Relaxed surfaces of MnFeB (P63mc)

Miller indices refer to the conventional cell with roughly a = 2.6 Å, c = 9.0 Å. A slab's termination, or an adsorbate's site, needn't be the most stable one. Unless it was free, the lattice is the bulk crystal's, which may come from another functional.

A (11-24) slab (36 B, 36 Fe and 36 Mn atoms), relaxed in PBEsol with the first 42 atoms held:
108
Lattice="4.4295 0 0 0 20.113 0 0 0 25.0449" pbc="T T F"
Fe 3.691 6.249 10.686
Fe 1.477 16.306 10.686
Mn 1.477 3.204 10.813
B 1.477 9.788 10.763
Mn 3.691 13.261 10.813
B 3.691 19.844 10.763
Fe 0.738 0.977 11.277
Fe 2.953 11.034 11.277
B 2.953 4.516 11.354
Mn 0.738 7.989 11.404
B 0.738 14.572 11.354
Mn 2.953 18.045 11.404
Fe 1.477 5.761 11.868
B 3.691 9.3 11.945
Fe 3.691 15.818 11.868
B 1.477 19.357 11.945
Mn 3.691 2.717 11.995
Mn 1.477 12.773 11.995
Fe 2.953 0.489 12.459
B 0.738 4.028 12.536
Fe 0.738 10.546 12.459
B 2.953 14.085 12.536
Mn 2.953 7.501 12.586
Mn 0.738 17.558 12.586
Fe 3.691 5.274 13.05
B 1.477 8.812 13.127
Fe 1.477 15.33 13.05
B 3.691 18.869 13.127
Mn 1.477 2.229 13.177
Mn 3.691 12.285 13.177
Fe 0.738 0.002 13.641
Fe 2.953 10.058 13.641
B 2.953 3.54 13.718
B 0.738 13.597 13.718
Mn 0.738 7.013 13.768
Mn 2.953 17.07 13.768
Fe 1.477 4.786 14.232
Fe 3.691 14.842 14.232
B 3.691 8.325 14.309
B 1.477 18.381 14.309
Mn 3.691 1.741 14.359
Mn 1.477 11.798 14.359
Fe 1.361 7.773 7.286
Mn 4.102 4.83 7.495
B 1.979 5.967 7.576
Fe 2.994 2.621 7.84
Mn 3.041 9.326 7.789
Fe 0.635 10.654 7.802
B 2.139 0.738 8.028
Mn 0.731 19.407 7.971
B 3.785 0.794 8.181
Fe 3.615 7.189 8.274
Mn 1.455 4.197 8.44
Mn 3.747 14.136 8.55
Fe 1.557 17.444 8.488
B 2.34 15.552 8.595
Fe 0.774 1.975 8.847
B 0.696 15.639 8.78
B 2.95 5.455 8.987
Fe 2.965 12.142 8.958
Mn 3.009 19.138 9.001
Mn 0.669 8.831 9.103
B 2.077 10.341 9.214
B 3.778 10.37 9.387
Fe 3.707 16.843 9.4
Fe 1.458 6.721 9.472
B 1.433 0.218 9.59
Mn 1.453 13.866 9.576
Mn 3.713 3.705 9.659
Fe 2.974 1.47 10.045
Fe 0.742 11.577 10.082
B 0.763 5.017 10.185
Mn 2.972 8.523 10.183
B 3.028 15.078 10.166
Mn 0.736 18.531 10.253
B 4.299 18.378 14.675
Fe 2.896 19.718 14.703
Fe 0.719 9.565 14.804
B 0.777 3.044 14.853
B 2.972 13.09 14.888
Mn 2.98 6.516 15.016
Mn 0.728 16.576 15.054
Fe 3.683 4.196 15.438
Fe 1.486 14.321 15.398
B 1.433 7.826 15.451
Mn 1.475 1.278 15.66
Mn 3.659 11.319 15.659
Fe 2.963 8.961 16.03
Fe 1.141 19.109 16.139
Mn 0.742 6.024 16.188
B 0.888 12.616 16.167
Mn 2.91 15.965 16.191
B 0.071 2.485 16.412
Fe 3.447 18.078 16.41
Mn 3.748 0.607 16.498
B 2.861 2.51 16.485
Fe 1.457 3.869 16.493
Fe 3.702 13.792 16.569
Mn 1.42 10.699 16.726
B 2.142 7.25 16.986
B 3.788 7.32 17.036
Mn 0.55 15.707 17.045
B 1.587 17.402 16.986
Fe 0.762 8.624 17.12
Mn 3.002 5.455 17.169
B 0.017 12.169 17.576
Mn 3.501 10.425 17.712
Fe 2.289 12.523 17.655
